Relaxed structures from a DFT study of interstitial H in amorphous InGaZnO4 of low density (4.75 g/cm³)

They can include metastable forms and reference structures, such as a clean host or a free molecule. Learned potentials proposed many of the starting structures, and made any amorphous part.

A periodic cell (24 Ga, 1 H, 24 In, 96 O and 24 Zn atoms, charge -1), relaxed in HSE06:
169
Lattice="13.7357 0 0 0 13.7357 0 0 0 13.7357" pbc="T T T"
Ga 9.714 1.832 0.119
O 13.102 3.193 0.074
O 9.257 9.592 0.106
O 12.311 10.056 0.146
Ga 9.376 5.055 0.155
Ga 13.167 11.661 0.236
O 7.894 1.26 0.259
O 6.657 7.434 0.282
O 9.131 12.5 0.322
Ga 6.311 5.659 0.465
Zn 2.752 9.384 0.515
O 10.208 3.502 0.804
Zn 5.2 8.442 0.772
O 6.42 11.891 0.762
Zn 8.377 8.071 0.947
O 12.007 12.909 0.917
In 4.325 1.923 1.089
In 1.347 3.043 1.051
O 1.057 11.617 1.051
O 2.204 5.564 1.405
O 9.188 6.363 1.415
O 1.053 8.93 1.388
O 4.019 13.549 1.4
Ga 12.006 3.817 1.45
In 8.396 10.96 1.488
O 0.646 0.956 1.552
Zn 2.085 13.231 1.582
In 0.25 6.248 1.746
O 11.826 5.615 1.763
O 4.188 9.481 1.946
O 9.892 1.056 2.011
Zn 7.815 0.955 2.253
O 2.954 2.922 2.305
O 6.231 5.341 2.304
Ga 10.745 13.217 2.269
O 0.197 4.117 2.424
O 7.796 9.267 2.463
Zn 5.557 12.332 2.544
O 5.56 2.367 2.72
Zn 3.303 4.693 2.837
Ga 10.368 6.081 2.807
O 8.175 2.802 2.868
In 0.934 10.474 2.882
O 9.837 11.736 2.854
O 11.706 2.839 3.004
Ga 6.664 3.747 3.115
O 6.758 13.585 3.331
Zn 0.086 0.153 3.396
Ga 9.9 2.75 3.431
O 1.52 12.571 3.491
O 0.022 7.033 3.555
O 12.765 10.16 3.603
O 11.993 13.179 3.681
O 10.539 7.605 3.771
Ga 4.089 9.624 3.757
O 9.803 4.701 3.948
Zn 12.363 8.325 3.87
In 5.89 6.585 4.004
Zn 8.739 8.643 3.982
O 4.616 11.402 3.96
Zn 5.556 1.026 4.237
In 13.328 3.299 4.199
O 4.118 5.507 4.269
O 2.305 9.941 4.393
In 11.131 11.143 4.365
O 7.82 6.963 4.53
O 4.71 8.171 4.681
O 10.036 1.69 4.948
O 6.782 4.516 4.866
In 3.03 12.343 4.941
O 3.79 0.535 4.974
O 13.588 1.403 4.971
Zn 11.581 0.534 5.204
Ga 8.559 5.335 5.197
Ga 0.083 6.533 5.33
O 9.816 9.702 5.279
O 13.565 4.707 5.604
Zn 3.476 6.75 5.577
O 12.533 7.731 5.824
O 1.654 7.246 5.898
O 5.674 1.941 6.047
In 10.559 7.87 6.192
O 11.136 12.002 6.214
Zn 1.883 9.694 6.322
Ga 6.597 3.454 6.43
Ga 3.817 1.547 6.499
O 8.443 3.714 6.641
O 9.474 6.171 6.573
O 2.535 11.52 6.744
Zn 0.348 0.945 6.835
In 9.777 2.166 6.912
O 11.48 0.846 7.169
Zn 10.086 10.623 7.194
O 2.349 0.641 7.382
Zn 13.144 4.136 7.444
O 3.64 6.313 7.519
O 3.408 2.977 7.55
O 13.595 12.93 7.618
O 11.19 3.633 7.672
Ga 11.774 12.828 7.797
O 10.243 8.903 7.91
O 6.09 4.205 7.999
In 1.746 7.012 8.003
O 1.454 9.058 8.023
O 0.033 2.399 8.207
In 9.719 5.033 8.246
O 13.731 5.797 8.2
In 1.744 12.495 8.401
In 4.095 4.671 8.602
O 10.419 11.882 8.694
O 9.554 1.657 8.944
In 2.049 2.203 9
In 11.754 1.973 9.087
O 10.86 6.283 9.463
Ga 12.702 6.38 9.582
Ga 6.771 3.828 9.696
O 2.252 4.269 9.686
O 12.733 8.222 9.697
O 8.485 4.473 9.803
In 10.576 8.396 9.914
O 11.841 13.685 9.906
O 1.558 0.321 9.991
In 0.818 9.168 10.033
O 1.471 11.199 10.011
O 1.766 7.221 10.106
O 6.834 2.018 10.244
O 5.203 4.471 10.449
Ga 10.352 12.532 10.374
Ga 8.613 1.468 10.488
H 9.153 9.238 10.49
O 11.593 3.23 10.645
O 3.542 1.96 10.753
Ga 1.494 5.565 10.8
Zn 13.545 13.708 10.752
Zn 9.939 4.1 11.147
O 13.378 5.424 11.113
O 8.878 13.452 11.105
Zn 5.31 1.178 11.208
Ga 2.21 1.152 11.843
Zn 13.018 3.509 11.827
O 10.816 11.416 11.793
O 0.355 1.677 11.873
O 8.966 2.535 12
In 3.998 3.733 12.015
O 11.266 8.286 11.988
In 1.785 11.524 12.036
O 5.801 13.22 11.972
O 0.818 9.609 12.147
O 2.404 5.12 12.309
O 10.428 5.403 12.471
O 13.635 12.699 12.49
Zn 11.916 6.563 12.562
O 2.747 13.309 12.572
Ga 10.723 9.79 12.803
O 11.105 1.01 12.983
O 5.362 2.313 12.971
Zn 7.207 2.821 12.953
O 3.44 10.72 13.023
In 7.568 13.149 12.964
Zn 10.701 12.863 13.056
O 2.682 2.37 13.317
In 4.542 12.368 13.404
O 7.629 4.617 13.489
O 3.631 7.81 13.519
In 13.079 0.921 13.613
O 4.687 5.025 13.648
O 13.439 7.034 13.637
Ga 13.721 8.828 13.582
Ga 3.164 6.115 13.669

A periodic cell (24 Ga, 24 In, 96 O and 24 Zn atoms), relaxed in r2SCAN:
168
Lattice="13.7357 0 0 0 13.7357 0 0 0 13.7357" pbc="T T T"
O 12.265 10.038 0.038
Ga 9.728 1.865 0.122
O 13.097 3.207 0.06
Ga 9.355 5.08 0.183
O 9.213 9.617 0.182
Ga 13.12 11.659 0.204
O 7.905 1.285 0.273
O 6.643 7.457 0.319
O 9.143 12.501 0.342
Ga 6.309 5.673 0.499
Zn 2.735 9.383 0.492
O 10.226 3.541 0.8
Zn 5.19 8.452 0.827
O 6.423 11.907 0.792
O 11.986 12.906 0.913
In 1.352 3.123 1.016
Zn 8.341 8.093 1.028
O 1.033 11.564 0.985
In 4.319 1.93 1.114
O 2.151 5.576 1.386
O 9.176 6.393 1.449
O 1.03 8.845 1.383
O 4.031 13.543 1.447
O 0.661 0.964 1.539
Ga 12.029 3.858 1.459
Zn 2.074 13.225 1.488
In 8.341 11.006 1.56
O 11.805 5.668 1.749
In 0.212 6.338 1.717
O 4.151 9.522 1.934
O 9.908 1.083 2.006
Zn 7.818 0.975 2.256
O 2.932 2.951 2.317
O 6.273 5.356 2.331
Ga 10.738 13.231 2.281
O 0.166 4.172 2.397
O 7.755 9.286 2.535
Zn 5.521 12.371 2.563
O 5.565 2.365 2.743
Zn 3.29 4.714 2.83
Ga 10.366 6.105 2.837
O 8.186 2.819 2.871
In 0.937 10.467 2.858
O 9.82 11.76 2.9
O 11.723 2.848 3.002
Ga 6.666 3.752 3.138
O 6.788 13.579 3.328
Zn 0.104 0.164 3.357
Ga 9.917 2.76 3.427
O 1.515 12.56 3.429
O 12.743 10.165 3.546
O 13.71 7.049 3.575
O 12.01 13.191 3.684
O 10.523 7.631 3.823
Ga 4.089 9.644 3.755
Zn 12.344 8.354 3.898
O 9.824 4.714 3.975
In 5.906 6.61 4.013
Zn 8.727 8.664 4.028
O 4.62 11.415 3.972
Zn 5.58 1.009 4.239
In 13.369 3.314 4.184
O 4.11 5.54 4.237
O 2.295 9.932 4.373
In 11.151 11.167 4.381
O 7.842 6.978 4.567
O 4.713 8.196 4.684
O 10.056 1.674 4.927
O 6.782 4.528 4.889
In 3 12.343 4.926
O 3.8 0.532 4.952
O 13.625 1.402 4.968
Zn 11.654 0.594 5.189
Ga 8.565 5.334 5.221
Ga 0.071 6.566 5.354
O 9.802 9.713 5.369
Zn 3.461 6.784 5.529
O 13.6 4.73 5.598
O 1.651 7.327 5.878
O 12.524 7.781 5.888
O 5.707 1.921 6.04
In 10.53 7.869 6.219
Zn 1.868 9.635 6.296
O 11.211 11.941 6.259
Ga 6.615 3.442 6.438
Ga 3.843 1.529 6.486
O 8.472 3.711 6.644
O 9.459 6.182 6.621
O 2.505 11.471 6.717
Zn 0.398 0.923 6.828
In 9.785 2.128 6.899
O 11.494 0.824 7.158
Zn 10.071 10.65 7.2
O 2.383 0.604 7.386
Zn 13.2 4.096 7.409
O 3.665 6.286 7.445
O 3.438 2.958 7.535
O 11.239 3.608 7.632
O 13.63 12.938 7.659
Ga 11.809 12.822 7.817
O 6.13 4.208 8.007
In 1.791 6.987 7.987
O 10.118 8.923 8.027
O 1.453 9.037 8.03
O 0.073 2.378 8.204
In 9.749 4.97 8.246
O 0.052 5.763 8.164
In 1.788 12.456 8.407
In 4.13 4.666 8.578
O 10.43 11.86 8.717
O 9.578 1.671 8.957
In 2.1 2.168 9.009
In 11.785 1.994 9.081
O 10.965 6.234 9.421
Ga 12.807 6.21 9.625
Ga 6.791 3.847 9.719
O 2.324 4.234 9.683
O 8.511 4.486 9.826
In 10.87 8.34 9.781
O 12.925 8.065 9.896
O 11.851 13.698 9.894
O 1.6 0.28 10.03
O 1.575 11.168 10.033
O 1.942 7.175 10.1
In 1.014 9.116 10.077
O 6.845 2.037 10.266
Ga 10.336 12.608 10.362
Ga 8.627 1.514 10.504
O 5.227 4.498 10.462
O 11.605 3.28 10.635
Zn 13.559 13.73 10.732
O 3.574 1.93 10.765
Ga 1.601 5.53 10.8
O 13.509 5.314 11.106
O 8.87 13.495 11.119
Zn 5.337 1.171 11.224
Zn 9.956 4.117 11.171
Zn 13.062 3.496 11.814
O 10.807 8.371 11.814
O 10.74 11.443 11.767
Ga 2.225 1.155 11.865
O 0.363 1.683 11.857
O 8.981 2.575 12.023
In 4.037 3.724 12.026
O 5.795 13.21 11.982
In 1.776 11.56 12.065
O 0.876 9.6 12.161
O 2.435 5.095 12.344
O 10.339 5.493 12.453
O 13.593 12.695 12.458
Zn 11.701 6.738 12.598
O 2.688 13.339 12.72
Ga 10.61 9.885 12.815
O 11.108 1.036 12.957
O 5.382 2.298 12.987
Zn 7.209 2.84 12.967
O 3.444 10.718 13.019
Zn 10.681 12.906 13.042
In 7.566 13.171 12.991
O 2.699 2.382 13.32
In 4.547 12.363 13.438
O 7.619 4.634 13.498
O 3.638 7.814 13.527
In 13.08 0.94 13.615
O 13.267 7.101 13.567
Ga 13.731 8.853 13.566
O 4.69 5.005 13.711
Ga 3.183 6.115 13.689

A periodic cell (24 Ga, 1 H, 24 In, 96 O and 24 Zn atoms, charge +1), relaxed in r2SCAN:
169
Lattice="13.7357 0 0 0 13.7357 0 0 0 13.7357" pbc="T T T"
Ga 9.744 1.864 0.083
O 13.084 3.23 0.084
O 4.674 5.003 0.128
O 7.932 1.252 0.232
Ga 9.32 5.071 0.202
O 9.197 9.613 0.161
Ga 13.123 11.675 0.154
O 6.616 7.476 0.314
O 9.142 12.479 0.284
Zn 2.709 9.412 0.455
Ga 6.309 5.703 0.563
O 10.2 3.53 0.794
Zn 5.176 8.488 0.832
O 6.418 11.909 0.765
O 11.975 12.913 0.852
Zn 8.323 8.099 1.012
O 1.025 11.572 0.953
In 1.367 3.305 1.051
O 1.856 5.436 1.051
In 4.256 1.874 1.154
O 0.997 8.854 1.327
O 0.638 0.958 1.54
Ga 12.008 3.848 1.493
O 9.132 6.395 1.455
In 8.322 10.997 1.521
Zn 2.037 13.241 1.475
O 4.014 13.514 1.451
In 0.112 6.357 1.647
O 11.739 5.667 1.714
O 4.154 9.631 1.881
O 9.91 1.048 1.975
Zn 7.894 0.867 2.191
Ga 10.74 13.19 2.217
O 2.798 2.734 2.427
O 6.4 5.413 2.39
O 0.07 4.178 2.45
O 7.746 9.288 2.528
Zn 5.48 12.325 2.54
Ga 10.332 6.105 2.832
In 0.919 10.473 2.81
O 5.355 2.651 2.908
O 8.156 2.72 2.855
O 9.781 11.762 2.875
O 11.669 2.825 3.02
Ga 6.771 3.796 3.158
O 6.669 13.667 3.215
Zn 0.09 0.167 3.338
Ga 9.886 2.717 3.438
Zn 3.752 3.954 3.392
O 1.513 12.56 3.406
O 13.675 7.041 3.52
O 12.733 10.154 3.524
O 12.005 13.141 3.615
Ga 4.043 9.637 3.707
O 10.5 7.626 3.831
O 9.77 4.697 3.95
Zn 12.331 8.349 3.871
Zn 8.717 8.676 4.021
O 4.615 11.396 3.985
In 5.923 6.601 4.064
Zn 5.568 1.069 4.23
In 13.328 3.273 4.203
O 2.254 9.866 4.294
In 11.143 11.154 4.333
O 4.221 5.379 4.391
O 4.619 8.122 4.578
O 7.839 7.021 4.656
O 13.569 1.363 4.943
O 9.99 1.614 4.945
O 6.877 4.515 4.919
In 3.009 12.393 4.89
O 3.815 0.582 4.983
Zn 11.468 0.379 5.169
Ga 8.605 5.378 5.247
Ga 0.046 6.529 5.281
O 9.819 9.752 5.356
Zn 3.4 6.716 5.465
O 13.568 4.712 5.61
O 1.621 7.292 5.818
O 12.539 7.769 5.861
O 5.834 1.877 6.079
In 10.553 7.897 6.208
Zn 1.787 9.634 6.201
O 11.172 12.105 6.176
Ga 6.713 3.422 6.445
Ga 4.051 1.415 6.61
O 9.531 6.187 6.634
O 2.395 11.46 6.597
O 8.543 3.727 6.703
Zn 13.7 0.963 6.816
In 9.846 2.142 6.912
Zn 10.049 10.712 7.136
O 11.579 0.853 7.165
Zn 13.237 4.1 7.433
O 3.598 6.264 7.419
O 3.39 2.92 7.48
O 3.04 0.339 7.745
O 11.285 3.605 7.679
O 13.67 12.951 7.67
Ga 11.836 12.822 7.838
In 1.741 7.04 7.927
O 6.148 4.196 7.981
O 10.165 8.984 7.984
O 1.363 9.073 7.955
O 0.118 2.347 8.207
In 9.772 4.974 8.265
O 0.105 5.719 8.254
In 1.866 12.399 8.368
In 4.149 4.633 8.453
O 10.439 11.869 8.673
In 2.141 1.908 8.887
O 9.595 1.67 8.963
In 11.777 2.027 9.162
O 10.965 6.251 9.439
Ga 6.779 3.858 9.711
O 2.257 4.218 9.661
Ga 12.799 6.207 9.665
In 10.878 8.372 9.741
O 8.497 4.488 9.822
O 12.928 8.066 9.897
O 11.839 13.704 9.869
O 1.98 7.249 10.034
In 0.997 9.154 10.035
O 1.644 11.153 9.998
O 1.573 0.233 10.058
O 6.813 2.05 10.27
H 2.724 3.687 10.332
Ga 10.306 12.62 10.322
O 5.173 4.461 10.408
Ga 8.598 1.525 10.486
Zn 13.54 0.014 10.737
O 11.62 3.37 10.659
O 3.502 2.054 10.783
Ga 1.606 5.676 10.814
O 13.564 5.343 11.139
O 8.839 13.499 11.073
Zn 5.282 1.184 11.2
Zn 9.93 4.144 11.183
O 10.725 11.468 11.717
O 10.729 8.424 11.76
Ga 2.199 1.234 11.919
O 0.356 1.729 11.86
Zn 13.07 3.55 11.862
O 8.974 2.582 12
In 1.782 11.61 12.019
O 5.767 13.233 11.957
O 0.855 9.641 12.119
In 4.209 3.761 12.171
O 2.668 5.177 12.157
O 13.61 12.715 12.425
O 10.247 5.531 12.454
Zn 11.549 6.826 12.622
O 2.697 13.398 12.715
Ga 10.575 9.927 12.781
O 11.126 1.056 12.91
In 7.554 13.15 12.94
Zn 7.227 2.818 12.996
O 3.427 10.736 12.971
Zn 10.684 12.93 12.995
O 5.398 2.241 13.056
O 2.712 2.467 13.37
In 4.536 12.365 13.419
O 7.573 4.619 13.533
O 13.137 7.169 13.53
Ga 13.695 8.887 13.511
In 13.087 0.987 13.633
O 3.609 7.797 13.607
Ga 3.145 6.101 13.704
O 12.233 10.076 13.726

A periodic cell (24 Ga, 1 H, 24 In, 96 O and 24 Zn atoms, charge +1), relaxed in HSE06:
169
Lattice="13.7357 0 0 0 13.7357 0 0 0 13.7357" pbc="T T T"
Ga 9.748 1.85 0.098
O 13.088 3.222 0.093
O 4.664 5.019 0.119
O 9.21 9.611 0.134
O 7.938 1.238 0.232
Ga 9.312 5.06 0.204
Ga 13.149 11.675 0.157
O 6.613 7.464 0.306
O 9.135 12.462 0.255
Zn 2.702 9.421 0.47
Ga 6.304 5.697 0.568
O 10.203 3.525 0.781
Zn 5.152 8.479 0.773
O 6.42 11.909 0.757
O 11.985 12.901 0.845
In 1.367 3.314 1.05
O 1.818 5.444 1.014
Zn 8.32 8.1 0.989
O 1.019 11.578 1.006
In 4.247 1.879 1.144
O 0.982 8.88 1.326
O 9.139 6.394 1.445
O 4.005 13.527 1.423
Ga 12.001 3.838 1.493
In 8.344 10.988 1.495
Zn 2.035 13.233 1.541
O 0.63 0.946 1.553
In 0.087 6.348 1.643
O 11.734 5.65 1.731
O 4.15 9.587 1.888
O 9.916 1.03 1.969
Zn 7.909 0.869 2.205
Ga 10.758 13.184 2.211
O 2.811 2.754 2.402
O 0.069 4.16 2.449
O 6.383 5.409 2.397
O 7.776 9.299 2.508
Zn 5.498 12.324 2.534
O 8.166 2.732 2.849
Ga 10.323 6.109 2.831
In 0.906 10.468 2.837
O 5.361 2.644 2.908
O 9.798 11.752 2.852
O 11.645 2.848 3.034
Ga 6.773 3.794 3.161
O 6.673 13.668 3.221
Zn 0.087 0.164 3.371
Zn 3.773 3.94 3.404
Ga 9.874 2.753 3.475
O 13.664 7.032 3.51
O 1.518 12.558 3.45
O 12.73 10.153 3.563
O 11.994 13.143 3.625
Ga 4.035 9.625 3.705
O 10.484 7.625 3.83
Zn 12.322 8.338 3.878
O 9.752 4.717 3.962
Zn 8.7 8.674 4.025
O 4.602 11.388 3.969
In 5.911 6.593 4.07
In 13.316 3.272 4.197
Zn 5.583 1.065 4.252
O 2.25 9.86 4.304
In 11.129 11.152 4.33
O 4.232 5.37 4.406
O 4.621 8.117 4.58
O 7.81 7.023 4.67
O 13.579 1.385 4.939
O 6.887 4.5 4.923
In 3.033 12.395 4.9
O 3.835 0.572 5.019
O 9.965 1.638 4.968
Zn 11.401 0.355 5.174
Ga 8.592 5.395 5.262
Ga 0.036 6.515 5.271
O 9.816 9.751 5.358
Zn 3.41 6.706 5.485
O 13.529 4.703 5.599
O 1.614 7.228 5.824
O 12.519 7.742 5.853
O 5.858 1.87 6.106
In 10.549 7.905 6.213
Zn 1.803 9.676 6.224
O 11.137 12.122 6.159
Ga 6.724 3.423 6.455
Ga 4.084 1.401 6.644
O 9.52 6.206 6.644
O 2.413 11.494 6.611
O 8.548 3.74 6.715
Zn 13.675 0.974 6.81
In 9.846 2.162 6.93
Zn 10.017 10.723 7.136
O 11.57 0.859 7.165
Zn 13.238 4.105 7.433
O 3.609 6.263 7.445
O 3.404 2.911 7.492
O 13.664 12.942 7.639
O 11.274 3.612 7.7
O 3.095 0.335 7.793
Ga 11.834 12.827 7.821
In 1.748 7.032 7.92
O 6.147 4.193 7.985
O 10.174 8.99 7.982
O 1.377 9.056 7.951
O 0.118 2.35 8.204
In 9.777 4.995 8.268
O 0.114 5.722 8.255
In 1.862 12.425 8.373
In 4.157 4.627 8.455
O 10.446 11.88 8.662
In 2.143 1.905 8.878
O 9.594 1.666 8.96
In 11.771 2.028 9.163
O 10.986 6.261 9.426
Ga 6.788 3.864 9.709
O 2.276 4.217 9.654
Ga 12.819 6.222 9.664
In 10.893 8.37 9.723
O 8.506 4.492 9.812
O 12.936 8.08 9.887
O 11.841 13.715 9.864
O 1.541 0.243 10.015
O 1.971 7.246 10.024
In 1.012 9.151 10.027
O 1.661 11.145 9.979
O 6.815 2.055 10.262
H 2.729 3.673 10.319
Ga 10.308 12.63 10.308
O 5.181 4.456 10.408
Ga 8.592 1.519 10.48
O 11.621 3.349 10.667
Zn 13.534 0.01 10.758
O 3.488 2.067 10.782
Ga 1.62 5.668 10.798
O 13.582 5.337 11.122
O 8.839 13.496 11.058
Zn 5.277 1.185 11.185
Zn 9.93 4.132 11.192
O 10.723 8.445 11.73
O 10.734 11.485 11.702
Ga 2.203 1.244 11.924
O 0.362 1.712 11.88
Zn 13.072 3.546 11.864
O 8.969 2.567 11.996
In 1.809 11.602 11.989
O 5.781 13.241 11.959
O 2.679 5.174 12.142
O 0.866 9.639 12.111
In 4.213 3.769 12.167
O 13.652 12.7 12.433
O 10.234 5.53 12.46
Zn 11.507 6.858 12.631
O 2.744 13.388 12.624
Ga 10.583 9.944 12.757
O 11.14 1.055 12.934
In 7.557 13.148 12.935
Zn 7.23 2.805 13.005
O 3.426 10.755 12.989
Zn 10.692 12.93 12.999
O 5.387 2.255 13.057
O 2.705 2.469 13.374
In 4.539 12.381 13.403
Ga 13.697 8.891 13.505
In 13.097 0.985 13.648
O 7.565 4.605 13.556
O 13.098 7.189 13.552
O 3.576 7.799 13.58
Ga 3.129 6.101 13.688
O 12.243 10.091 13.697

A periodic cell (24 Ga, 1 H, 24 In, 96 O and 24 Zn atoms, charge +1), relaxed in r2SCAN:
169
Lattice="13.7357 0 0 0 13.7357 0 0 0 13.7357" pbc="T T T"
Ga 9.709 1.846 0.077
O 13.024 3.168 0.081
O 4.626 4.872 0.107
Ga 3.189 6.051 0.132
O 7.894 1.243 0.226
Ga 9.285 5.037 0.199
O 3.691 7.727 0.194
O 9.212 9.59 0.187
Ga 13.109 11.672 0.181
O 6.599 7.44 0.327
O 9.134 12.455 0.305
Ga 6.25 5.661 0.538
Zn 2.782 9.402 0.546
O 1.664 5.323 0.702
O 10.158 3.502 0.813
O 6.415 11.894 0.809
O 11.967 12.915 0.882
In 1.3 3.194 1.01
Zn 8.326 8.064 0.993
Zn 5.293 8.525 1.035
O 1.02 11.592 0.963
In 4.293 1.923 1.067
O 1.043 8.889 1.34
O 4.028 13.555 1.437
O 0.642 0.968 1.516
Ga 11.964 3.789 1.489
O 9.121 6.364 1.451
In 8.327 10.975 1.545
Zn 2.056 13.256 1.455
In 0.055 6.262 1.618
O 11.716 5.599 1.737
O 9.881 1.038 1.98
O 4.228 9.731 1.961
Zn 7.862 0.866 2.194
O 2.828 2.762 2.312
Ga 10.737 13.202 2.261
O 6.349 5.397 2.371
O 0.096 4.145 2.452
O 7.708 9.252 2.514
Zn 5.473 12.33 2.574
Ga 10.304 6.071 2.838
In 0.924 10.487 2.83
O 5.345 2.65 2.886
O 8.137 2.714 2.864
O 9.79 11.751 2.889
O 11.668 2.789 3.031
Ga 6.758 3.794 3.158
O 6.651 13.681 3.25
Zn 0.096 0.173 3.337
Zn 3.776 3.941 3.343
Ga 9.87 2.695 3.439
O 1.514 12.571 3.411
O 13.701 7.048 3.459
O 12.731 10.156 3.514
O 12.007 13.169 3.653
O 10.499 7.608 3.8
Zn 12.324 8.341 3.824
Ga 4.066 9.682 3.789
O 9.748 4.672 3.959
Zn 8.707 8.659 4.011
In 5.91 6.592 4.059
O 4.628 11.443 4.069
Zn 5.532 1.083 4.242
In 13.318 3.269 4.216
O 4.167 5.404 4.325
O 2.264 9.937 4.361
In 11.147 11.159 4.357
O 7.835 6.995 4.633
O 4.622 8.13 4.606
O 3.737 0.624 4.933
O 10.005 1.608 4.938
O 6.824 4.526 4.919
In 2.979 12.411 4.925
O 13.599 1.362 4.979
Zn 11.606 0.507 5.199
Ga 0.053 6.527 5.22
Ga 8.575 5.345 5.261
O 9.806 9.718 5.339
Zn 3.417 6.699 5.501
O 13.555 4.723 5.606
O 1.618 7.255 5.799
O 12.535 7.743 5.813
O 5.677 1.944 6.058
In 10.55 7.871 6.176
O 11.186 12.009 6.214
Zn 1.813 9.714 6.264
Ga 3.817 1.55 6.511
Ga 6.631 3.436 6.46
O 9.513 6.173 6.63
O 8.48 3.705 6.688
O 2.5 11.508 6.703
Zn 0.362 0.918 6.842
In 9.798 2.12 6.904
O 11.515 0.84 7.167
Zn 10.07 10.671 7.159
O 2.387 0.604 7.407
Zn 13.196 4.106 7.425
O 3.589 6.271 7.447
O 3.379 2.993 7.535
O 11.249 3.606 7.629
O 13.626 12.924 7.67
Ga 11.804 12.831 7.815
In 1.698 7.031 7.893
O 1.301 9.068 7.946
O 6.113 4.205 8.017
O 10.181 8.936 7.976
O 0.079 2.376 8.223
In 9.764 4.958 8.258
O 0.135 5.648 8.363
In 1.79 12.457 8.413
In 4.12 4.671 8.569
O 10.423 11.864 8.689
O 9.585 1.693 8.97
In 2.092 2.136 9.021
In 11.788 2.012 9.1
O 10.961 6.215 9.469
Ga 6.799 3.858 9.721
Ga 12.781 6.152 9.743
In 10.884 8.341 9.741
O 8.51 4.495 9.828
O 2.425 4.136 9.864
O 12.928 8.016 9.945
O 11.83 13.711 9.885
O 1.588 0.266 10.049
O 1.985 7.226 9.992
In 0.985 9.134 10.037
O 1.62 11.153 10.025
O 6.833 2.051 10.29
Ga 10.31 12.619 10.332
Ga 8.617 1.522 10.5
O 5.253 4.547 10.47
O 11.639 3.378 10.604
Ga 1.591 5.567 10.639
O 3.606 1.864 10.749
Zn 13.536 13.73 10.727
O 8.841 13.496 11.092
Zn 5.343 1.097 11.198
Zn 9.954 4.134 11.17
O 13.615 5.301 11.211
H 3.562 6.379 11.531
O 10.716 11.461 11.733
Zn 13.059 3.487 11.848
O 10.689 8.424 11.757
Ga 2.212 1.163 11.858
O 0.347 1.686 11.852
O 8.98 2.587 12.014
In 4.07 3.689 11.966
O 2.991 5.716 11.956
O 5.779 13.149 11.969
O 0.873 9.589 12.128
In 1.767 11.561 12.067
O 13.589 12.691 12.429
O 10.246 5.503 12.473
Zn 11.483 6.856 12.669
Ga 10.575 9.923 12.79
O 2.668 13.366 12.759
O 11.094 1.035 12.912
Zn 7.192 2.81 12.947
O 5.364 2.247 12.985
O 3.433 10.697 13.005
Zn 10.668 12.911 13.015
In 7.559 13.12 12.955
O 2.657 2.554 13.212
O 7.54 4.6 13.525
Ga 13.713 8.885 13.547
In 4.538 12.337 13.453
In 13.062 0.937 13.608
O 13.055 7.206 13.596
O 12.239 10.072 13.731
